Relaxed structures from a DFT study of randomly placed interstitial H atoms in CoSi2 (Fm-3m); 5.8 per 100 lattice sites

They can include metastable forms, forms that only their symmetry keeps from distorting, and reference structures, such as a clean host or a free molecule. Many lattices were held, and may come from another functional. Learned potentials proposed many of the starting structures, and made any amorphous part.

A periodic cell (69 Co, 12 H and 138 Si atoms), relaxed in PBEsol with the lattice free:
219
Lattice="5.3235 -8.0413 8.0351 -10.6088 -8.0193 -2.6817 7.924 -8.0058 -10.6371" pbc="T T T"
Si -1.338 -14.691 -12.001
Co -0.022 -16.038 -10.656
Co -2.668 -13.361 -10.675
Co 2.599 -13.364 -10.665
Co 5.25 -10.646 -10.571
Si 3.929 -14.74 -9.386
Si 3.855 -12.024 -9.359
Si 6.611 -9.234 -9.377
Si -1.273 -17.357 -9.253
Si 1.297 -17.36 -9.302
Si -3.981 -14.689 -9.333
Si -1.343 -14.679 -9.327
Si 1.296 -14.706 -9.31
Si -1.36 -12.038 -9.31
Si 1.276 -12.028 -9.312
Si 3.905 -9.284 -9.216
H 5.345 -10.731 -9.1
Co -0.011 -18.716 -7.961
Co -2.665 -16.015 -7.994
Co 2.625 -16.02 -7.964
Co -0.011 -13.357 -7.974
Co 5.202 -13.352 -7.975
Co -5.287 -13.347 -8.003
Co -2.685 -10.682 -7.982
Co 7.914 -10.587 -7.981
Co 5.275 -7.996 -7.975
H 3.73 -13.42 -7.894
Co 2.633 -10.691 -7.939
H 7.972 -9.115 -7.924
Si 3.954 -17.392 -6.658
Si -1.317 -17.285 -6.694
Si -3.964 -14.679 -6.652
Si 6.596 -14.694 -6.657
Si -6.639 -12.055 -6.655
Si -1.346 -12.013 -6.653
Si -4.026 -9.353 -6.663
Si 1.293 -20.067 -6.628
Si 1.316 -17.374 -6.634
Si 3.938 -14.77 -6.559
Si -1.327 -14.685 -6.644
Si 1.316 -14.672 -6.627
Si -3.975 -12.038 -6.648
Si 1.318 -12.05 -6.613
Si 6.594 -11.999 -6.638
Si 9.237 -11.977 -6.639
Si -1.361 -9.374 -6.629
Si 1.298 -9.344 -6.596
Si 3.964 -9.347 -6.605
Si 6.538 -9.314 -6.557
Si 3.965 -6.662 -6.637
Si 3.953 -11.952 -6.539
H -1.052 -18.732 -5.3
Co 2.634 -18.727 -5.321
Co 5.293 -16.054 -5.317
Co -0.001 -16.016 -5.306
Co -2.653 -13.361 -5.311
Co 2.673 -13.365 -5.256
Co 7.893 -13.337 -5.308
Co -5.306 -10.732 -5.309
Co -0.017 -10.705 -5.297
Co -2.706 -8.023 -5.321
Co 2.652 -8 -5.301
Co 5.306 -10.684 -5.234
H -0.091 -8.069 -4.24
Si 6.504 -17.494 -4.097
Si 1.302 -6.604 -4.069
Si 1.323 -20.082 -3.984
Si 3.954 -20.055 -3.974
Si 6.604 -20.083 -3.957
Si 1.31 -17.385 -3.983
Si 3.945 -17.4 -3.967
Si 9.314 -17.411 -4.012
Si -3.947 -14.697 -3.964
Si -1.33 -14.686 -3.983
Si 1.329 -14.713 -3.96
Si 11.921 -14.723 -3.954
Si 6.583 -14.645 -4.017
Si -6.616 -12.075 -3.989
Si 9.292 -12.106 -4.023
Si -3.983 -12.043 -3.971
Si -1.332 -12.044 -3.97
Si 1.32 -12.021 -3.965
Si -9.27 -9.375 -4.029
Si -6.631 -9.357 -3.997
Si -4.004 -9.38 -3.982
Si -1.436 -9.432 -4.005
Si 1.384 -9.414 -3.992
Si -4.006 -6.675 -3.985
Si 4.071 -6.704 -4.036
Si -1.427 -6.596 -4.022
Si 1.319 -4.022 -3.979
Si -1.287 -17.305 -3.908
Si 3.978 -14.709 -3.921
Si 9.218 -14.733 -3.948
Si 3.991 -12.044 -3.909
Si 6.632 -11.998 -3.908
Si 3.986 -9.323 -3.945
Si 6.672 -9.349 -3.936
Co -0.034 -8.003 -2.77
H 7.902 -17.627 -2.69
H 6.348 -16.079 -2.677
Co 0.007 -13.358 -2.652
Co -7.938 -10.722 -2.698
Co -5.309 -8.028 -2.662
Co 0.012 -18.743 -2.642
Co 5.273 -18.738 -2.617
Co 2.628 -16.069 -2.631
Co 7.827 -16.15 -2.637
Co -2.645 -16.034 -2.623
Co -5.281 -13.369 -2.614
Co 10.562 -13.423 -2.627
Co -2.679 -10.715 -2.625
Co 2.657 -10.671 -2.628
Co 8.087 -10.681 -2.624
Co 5.346 -8.009 -2.627
H 2.705 -6.913 -2.611
Co 2.664 -5.441 -2.642
Co -2.678 -5.307 -2.645
Co 5.331 -13.37 -2.508
Si -1.351 -17.471 -1.353
Si -1.331 -14.643 -1.36
Si -1.319 -9.361 -1.351
Si -9.206 -9.336 -1.436
Si 1.306 -9.326 -1.351
Si -6.651 -6.682 -1.36
Si -1.35 -6.666 -1.359
Si 1.337 -20.057 -1.305
Si 1.308 -17.4 -1.286
Si 3.943 -17.401 -1.286
Si 3.913 -14.801 -1.267
Si -3.972 -14.705 -1.293
Si 1.282 -14.725 -1.302
Si 9.261 -14.74 -1.292
Si 11.932 -14.696 -1.286
Si -6.627 -12.026 -1.326
Si -3.971 -12.046 -1.287
Si -1.336 -12.03 -1.312
Si 1.325 -12.045 -1.321
Si 3.902 -11.956 -1.267
Si 6.734 -11.954 -1.272
Si -6.613 -9.38 -1.336
Si -3.989 -9.355 -1.319
Si 4 -9.334 -1.304
Si 6.657 -9.34 -1.295
Si -3.98 -6.692 -1.349
Si 1.241 -6.708 -1.291
Si -4.004 -3.994 -1.337
Si -1.345 -3.986 -1.327
Si 1.328 -4.015 -1.344
Si 6.656 -14.744 -1.189
Si 9.31 -12.109 -1.22
Si 4.065 -6.69 -1.23
Si 6.523 -17.492 -1.138
H 5.242 -13.311 -1.038
H -1.572 -16.079 0.029
Co -0.1 -16.07 0.032
Co -2.637 -13.38 0.043
Co 2.624 -13.397 0.018
Co -5.311 -10.697 0.023
Co 0.01 -10.694 -0.014
Co 5.323 -10.676 0.02
Co -2.621 -8.02 -0.01
Co 2.638 -8.005 0.004
Co -0.024 -5.327 -0.012
Co 5.276 -16.065 0.093
Co 7.96 -13.394 0.067
H -2.656 -10.713 1.098
Si -4.043 -12.105 1.335
Si -1.233 -12.097 1.332
Si -6.628 -12.047 1.348
Si 3.979 -12.035 1.336
Si 1.366 -9.427 1.279
Si -4.024 -9.303 1.318
Si -1.236 -9.28 1.314
Si -1.32 -6.685 1.339
Si 1.343 -6.593 1.282
Si 1.336 -3.986 1.335
Si -1.326 -17.489 1.439
Si -3.962 -14.743 1.362
Si -1.335 -14.665 1.428
Si 1.313 -14.744 1.356
Si 3.941 -14.706 1.385
Si 6.629 -14.724 1.4
Si 9.301 -12.064 1.401
Si 1.334 -12.041 1.351
Si 6.623 -12.031 1.372
Si 6.647 -9.373 1.386
Si 3.98 -9.348 1.351
Si 3.977 -6.689 1.381
Si -1.269 -4.064 1.358
Co -2.622 -10.686 2.57
Co -2.629 -16.069 2.699
Co -5.308 -13.397 2.682
Co 0.034 -13.386 2.706
Co 5.279 -13.352 2.688
Co 2.657 -10.704 2.677
Co 7.962 -10.742 2.727
Co 0.109 -7.992 2.677
H 1.582 -8.008 2.684
Co 5.304 -8.032 2.703
Co 2.635 -5.32 2.686
Si -3.958 -14.708 3.998
Si -1.303 -14.735 4.037
Si 1.35 -12.056 4.01
Si -3.953 -12.043 3.98
Si -1.326 -12.042 3.987
Si 3.971 -12.017 4.033
Si -1.293 -9.367 3.957
Si 3.992 -9.378 4.026
Si 6.635 -9.369 4.034
Si 3.967 -6.685 4.021
Si 1.34 -9.428 4.052
Si 1.356 -6.615 4.087
Co -5.259 -16.046 5.317
Co -2.639 -13.372 5.323
Co 0.002 -10.734 5.328
Co 5.316 -10.719 5.372
Co 2.651 -8.038 5.359
Si 4.006 -9.365 6.684

A periodic cell (69 Co, 12 H and 138 Si atoms), relaxed in PBEsol with the lattice free:
219
Lattice="8.0589 8.0399 -5.297 -10.7199 8.0143 -2.6488 0.0044 8.0043 13.1955" pbc="T T T"
Si -1.339 14.641 -6.698
Si -3.982 14.729 -6.618
Co 0.04 10.674 -5.327
Co -2.645 13.369 -5.301
H -1.561 16.051 -5.317
H -2.683 10.685 -4.235
Si 4.046 6.712 -3.953
Si -4.094 9.292 -3.967
Si -1.244 9.294 -3.983
Si 1.365 9.361 -3.954
Si 4.06 9.371 -3.952
Si 1.375 12.017 -3.981
Si 4.024 12.05 -3.98
Si -6.699 12.053 -3.965
Si -4.073 12.107 -3.992
Si -1.246 12.066 -4
Si -4.002 14.708 -3.97
Si 1.337 14.717 -3.976
Si 6.717 9.389 -3.95
Si -1.334 14.645 -3.906
Co -2.672 10.691 -2.764
Co 2.708 10.694 -2.652
Co 2.71 5.374 -2.64
Co -5.371 8.016 -2.589
Co 0.028 8.012 -2.624
Co 5.401 8.035 -2.64
Co -8.02 10.725 -2.65
Co 0.037 13.346 -2.642
Co -5.359 13.386 -2.637
Co -2.672 16.028 -2.647
Si -9.386 9.445 -1.383
Si -1.338 12.008 -1.352
Si 1.374 14.676 -1.354
Si -4.025 4.005 -1.316
Si -1.323 4.015 -1.299
Si 1.362 4.045 -1.325
Si -6.735 6.67 -1.312
Si -4.021 6.669 -1.296
Si -1.325 6.682 -1.313
Si 1.363 6.685 -1.306
Si 4.045 6.708 -1.323
Si -6.728 9.359 -1.305
Si -4.004 9.375 -1.334
Si -1.348 9.356 -1.347
Si 1.371 9.357 -1.33
Si 4.039 9.361 -1.323
Si 6.732 9.377 -1.327
Si -6.684 12.041 -1.321
Si -4.024 12.005 -1.349
Si 1.361 12.009 -1.333
Si 4.058 12.028 -1.35
Si -4.01 14.698 -1.324
Si -1.358 14.654 -1.337
Si -4.026 17.36 -1.335
Si -1.342 17.361 -1.349
Co 0.011 0.029 0.009
Co -2.676 2.676 0.016
Co -5.392 5.342 -0.011
Co 0.016 5.357 0.01
Co -8.149 8.001 -0.009
Co -2.682 8.027 -0.018
Co 2.701 8.028 -0.002
Co -5.364 10.684 0.007
Co 0.002 10.677 -0.033
Co 5.382 10.695 -0.014
Co -2.702 13.318 -0.011
Co -8.015 13.363 0.017
Co 2.715 13.352 -0.036
Co -5.354 16.02 0.006
Co -0.014 15.97 -0.046
Co -2.671 18.712 -0.042
Si -1.366 17.282 1.204
Si -1.387 20.137 1.217
Si -1.33 4.02 1.319
Si 1.353 4.038 1.334
Si -4.026 6.681 1.308
Si -1.344 6.687 1.311
Si 1.371 6.684 1.318
Si 4.021 6.69 1.329
Si -6.721 9.336 1.303
Si -4.019 9.342 1.316
Si -1.319 9.34 1.298
Si 1.351 9.356 1.305
Si 4.049 9.354 1.311
Si -9.374 12.04 1.311
Si -6.698 12.017 1.336
Si -4.021 12.004 1.333
Si -1.335 11.992 1.297
Si 1.37 12.003 1.274
Si 4.036 12.025 1.301
Si 6.707 12.045 1.291
Si -1.343 14.646 1.276
Si -6.685 14.694 1.331
Si -4.033 14.667 1.312
Si 1.357 14.665 1.258
Si 4.053 14.69 1.268
Si 1.256 17.301 1.279
Si -4.017 17.377 1.283
Si -9.422 9.404 1.374
Co 2.697 16.051 2.55
H -1.551 18.705 2.499
Co 0.004 2.696 2.648
Co -2.685 5.343 2.619
Co -5.37 8.019 2.64
Co 0.02 8.01 2.619
Co -2.651 10.65 2.644
Co -8.055 10.666 2.646
Co 2.701 10.691 2.615
Co 0.035 13.332 2.594
Co 5.365 13.374 2.616
Co -2.675 16.042 2.591
Co -5.333 18.717 2.609
Co -0.081 18.714 2.607
Co -2.698 21.408 2.624
Co -5.359 13.344 2.753
H 0.061 15.954 3.683
H -5.369 10.864 3.814
Si -1.418 14.612 3.824
Si 1.51 14.597 3.829
Si -4.015 6.658 3.95
Si -1.322 6.667 3.923
Si -6.769 9.263 3.949
Si -3.96 9.267 3.946
Si 1.352 9.364 3.924
Si -9.438 12.016 3.928
Si -1.265 11.995 3.932
Si 4.046 12.022 3.928
Si 6.706 12.028 3.936
Si -6.768 14.78 3.938
Si -3.982 14.772 3.936
Si 4.063 14.752 3.93
Si -6.689 17.4 3.92
Si -4.025 17.387 3.934
Si 1.393 17.419 3.898
Si -1.354 4.013 3.961
Si 1.343 6.686 3.959
Si -1.293 9.335 3.957
Si 4.027 9.363 3.951
Si -6.875 12.026 3.954
Si -3.847 12.007 3.955
Si 1.385 12.016 3.95
Si 6.642 14.675 3.952
Si -1.409 17.345 3.996
Si -1.45 20.049 3.995
Si -4.022 20.05 3.951
H -5.362 13.192 4.22
Co 0.02 21.364 5.149
Co -8.098 13.396 5.232
Co -2.623 13.377 5.24
Co 0.044 15.93 5.163
Co -5.359 16.045 5.243
Co 5.374 16.184 5.242
Co 2.705 18.713 5.224
Co -0.01 5.356 5.273
Co -2.625 7.978 5.269
Co 2.662 8.05 5.261
Co -5.398 10.684 5.301
Co 0.04 10.695 5.283
Co 2.758 13.385 5.261
H 0.05 14.457 5.301
Co -2.688 18.681 5.312
Si -6.768 14.745 6.505
Si -3.946 14.733 6.501
Si 1.361 17.344 6.546
Si -1.324 6.675 6.623
Si 1.306 6.72 6.575
Si -3.941 9.287 6.556
Si -1.307 9.352 6.575
Si 1.358 9.368 6.616
Si -1.291 12.042 6.581
Si -6.803 12.105 6.593
Si -3.961 12.115 6.573
Si 1.385 12.051 6.576
Si 4.066 12.051 6.587
Si -9.349 14.668 6.62
Si -1.361 14.681 6.647
Si 1.454 14.68 6.645
Si 4.074 14.747 6.577
Si 6.696 14.759 6.583
Si -1.313 17.331 6.587
Si -6.68 17.39 6.578
Si -4.026 17.358 6.606
Si -1.309 20.025 6.581
Si 1.357 20.046 6.557
Si -4.022 20.055 6.592
Si 3.963 17.413 6.658
H -5.382 10.673 6.79
Co -2.692 10.727 7.849
Co 2.723 10.731 7.893
Co 0.034 13.384 7.909
Co 5.395 13.405 7.904
Co -5.369 13.453 7.877
H -5.304 14.922 7.89
Co -2.665 16.013 7.929
Co 2.702 16.045 7.928
Co -8.031 16.053 7.909
Co -5.363 18.707 7.915
Co 0.008 8.036 8.008
H -8.041 13.313 8.975
Si -4.066 9.369 9.124
Si 1.436 9.449 9.232
Si -1.335 9.479 9.171
Si -6.632 11.969 9.187
Si -4.005 12.046 9.221
Si -1.318 12.048 9.213
Si 1.376 12.061 9.229
Si 4.053 12.057 9.222
Si -9.445 14.771 9.194
Si -6.695 17.389 9.242
Si -3.945 14.695 9.319
Si -1.31 14.677 9.265
Si 1.372 14.706 9.25
Si -6.709 14.789 9.287
H -0.015 8.04 9.478
Co 0.029 10.72 10.538
H -2.719 9.614 10.625
Co -2.66 13.329 10.578
Si -1.251 9.395 11.928
Si 1.362 9.39 11.869

A periodic cell (69 Co, 12 H and 138 Si atoms), relaxed in PBEsol with the lattice free:
219
Lattice="10.6898 -2.6793 7.9722 2.6655 13.3275 -0.0135 -5.359 2.6578 13.2988" pbc="T T T"
Si 1.338 4.001 1.342
Si 1.319 6.657 1.34
Si 1.314 9.32 1.341
Si 3.91 11.951 1.303
Si 1.337 1.435 1.401
Co 2.681 -0.013 2.563
Co -0.021 2.689 2.701
Co 2.638 5.333 2.694
Co 5.357 8.007 2.673
Co 2.644 10.663 2.654
H 5.341 5.321 3.716
Si 6.668 11.992 3.95
Si -1.348 1.324 4.012
Si 1.336 1.311 3.978
Si 4.018 1.303 3.959
Si 3.944 3.922 3.964
Si 1.312 4.004 4.031
Si 1.301 6.659 4.019
Si 3.937 6.74 3.977
Si 6.772 6.728 3.966
Si 1.316 9.335 3.979
Si 3.995 9.348 3.982
Si 6.689 9.33 3.991
Si 1.322 12 3.976
Si 4.015 11.994 3.963
Co 5.367 5.332 5.188
Co 5.332 -0.007 5.297
Co 2.68 2.611 5.293
Co 2.65 8.033 5.324
Co 8.12 7.981 5.34
Co -0.002 10.681 5.31
Co 5.356 10.661 5.295
Co 2.677 13.318 5.287
Co -0.016 5.331 5.456
Si 6.616 -1.321 6.649
Si -1.336 1.304 6.639
Si 1.342 1.299 6.643
Si 4.012 1.315 6.639
Si 6.673 1.323 6.637
Si 4.05 3.982 6.592
Si 6.681 3.979 6.608
Si 6.692 6.641 6.621
Si 4.034 6.653 6.596
Si 4.014 9.347 6.638
Si 6.689 9.324 6.628
Si 1.342 12.004 6.631
Si 4.008 11.99 6.626
Si 6.667 11.998 6.632
Si 9.347 1.287 6.656
Si -1.418 3.912 6.672
Si 1.425 3.901 6.652
Si 9.353 3.963 6.653
Si 9.36 6.579 6.738
Si -1.397 6.686 6.741
Si 1.404 6.735 6.683
Si 1.335 9.358 6.656
Si 9.355 9.395 6.726
H 0.053 5.271 6.925
H 10.657 -1.087 7.806
Co 5.345 2.664 7.949
Co 2.73 5.303 7.921
Co 5.35 7.98 7.927
Co 10.691 -2.553 7.984
Co 2.678 -0.005 7.974
Co 7.966 -0.004 8.003
Co 0.015 2.638 7.966
Co 10.684 2.62 7.975
Co 7.986 5.287 7.976
Co 10.686 8 7.991
Co 2.67 10.685 7.971
Co 7.984 10.675 7.982
Co -0.02 13.309 7.959
Co 0.001 8.012 8.068
H -2.622 2.616 9.05
Si -1.39 12.047 9.24
Si -1.25 1.239 9.278
Si 1.351 1.31 9.311
Si 4.016 1.332 9.295
Si 6.648 1.33 9.31
Si 9.336 1.314 9.314
Si -1.254 4.047 9.265
Si 1.373 3.974 9.281
Si 4.026 3.984 9.294
Si 6.674 3.969 9.311
Si 9.335 3.964 9.291
Si -1.42 6.604 9.337
Si 1.44 6.567 9.287
Si 9.336 6.642 9.298
Si 4.035 6.66 9.287
Si 6.671 6.65 9.28
Si -1.396 9.303 9.336
Si 4.017 9.311 9.271
Si 6.657 9.325 9.28
Si 9.328 9.331 9.304
Si 12.012 9.347 9.302
Si 1.388 9.42 9.331
Si 1.298 11.983 9.308
Si 4.015 11.993 9.29
Si 6.654 11.994 9.298
Si 9.316 11.988 9.314
Si 9.276 -1.313 9.389
H 0.096 7.93 9.538
Co -2.641 2.656 10.522
Co 5.324 -0.007 10.642
Co 8.003 2.628 10.644
Co 2.679 2.658 10.623
Co 0.029 5.334 10.609
Co 5.353 5.323 10.631
Co 10.662 5.297 10.636
Co 2.661 7.995 10.604
Co 7.988 8.004 10.592
Co 5.326 10.644 10.613
Co 10.664 10.645 10.635
Co -0.127 10.676 10.646
Co 2.666 13.286 10.635
Co -2.709 7.967 10.653
H -1.598 10.72 10.742
Si -1.334 1.321 11.946
Si 1.342 1.322 11.946
Si 9.366 3.889 11.912
Si -1.284 3.994 11.943
Si 1.354 3.988 11.947
Si 3.996 6.655 11.936
Si 6.683 6.666 11.931
Si 9.357 6.749 11.869
Si 1.291 9.307 11.941
Si 3.983 9.326 11.936
Si 6.659 9.318 11.933
Si 9.339 9.323 11.947
Si 3.992 11.959 11.937
Si 6.666 11.971 11.931
Si 9.319 11.975 11.946
Si -1.348 14.705 11.949
Si 4 1.326 11.959
Si 6.667 1.311 11.966
Si 9.334 1.307 12.003
Si -3.833 3.988 11.956
Si 4.009 3.994 11.952
Si 6.689 3.996 11.959
Si -1.325 6.638 11.963
Si 1.343 6.664 11.962
Si 1.291 11.997 11.957
Si -1.378 9.243 12.056
Si -1.388 12.072 12.063
H 9.582 5.311 13.176
Co 7.983 -0.04 13.297
Co 0.008 2.655 13.271
Co 5.348 2.668 13.284
Co -2.639 5.328 13.313
Co 2.673 5.324 13.278
Co 8.11 5.355 13.275
Co -0.003 7.97 13.32
Co 5.317 8.002 13.261
Co -2.686 10.649 13.327
Co 2.608 10.634 13.254
Co 8.005 10.62 13.27
Co 5.327 13.299 13.256
Co -0.026 13.368 13.293
H -2.668 2.615 14.39
Si 6.58 6.632 14.513
Si 3.904 11.992 14.518
Si 6.733 11.99 14.52
Si 1.336 1.31 14.599
Si 3.999 1.319 14.591
Si 6.642 1.308 14.603
Si -1.254 4.041 14.609
Si 1.344 3.992 14.605
Si 3.994 3.98 14.607
Si 6.675 4.001 14.598
Si 1.34 6.638 14.625
Si 3.989 6.655 14.607
Si 9.433 6.721 14.64
Si 1.318 9.319 14.63
Si 3.984 9.335 14.581
Si 6.649 9.324 14.606
Si 9.324 9.312 14.599
Si -1.348 11.987 14.649
Si 1.287 11.977 14.6
Si 9.339 11.966 14.609
Si 1.406 14.606 14.585
Si -1.344 6.674 14.662
Si -1.356 9.314 14.662
H 5.35 12.204 15.841
Co 2.648 2.647 15.924
Co 7.977 2.65 15.94
Co 5.331 5.31 15.942
H 7.839 6.451 15.889
Co 7.955 7.924 15.947
Co 2.679 7.986 15.937
Co 5.323 10.732 15.923
Co 2.643 13.304 15.926
Co 5.317 -0.032 15.951
Co 0.015 5.317 15.971
Si 3.919 1.291 17.21
Si 6.642 1.351 17.198
Si 4.033 9.263 17.204
Si 1.298 1.333 17.266
Si 1.332 3.963 17.281
Si 4.001 3.955 17.277
Si 6.629 3.967 17.293
Si 1.416 6.583 17.265
Si 3.996 6.631 17.28
Si 6.644 9.325 17.283
Si 9.274 11.924 17.254
Si 3.93 12.046 17.267
Si 6.686 12 17.344
Si 6.584 6.622 17.374
Co 5.313 2.54 18.622
Co 2.69 5.278 18.62
Co 5.315 7.988 18.634
Co 7.982 10.656 18.64
Co 5.275 13.316 18.598
H 4.234 10.597 18.65
H 5.313 1.075 18.829
Si 3.8 1.325 19.955
Si 6.661 3.95 19.953
Si 6.657 6.638 19.976
Si 6.66 9.309 19.97
Si 6.641 12.006 19.962
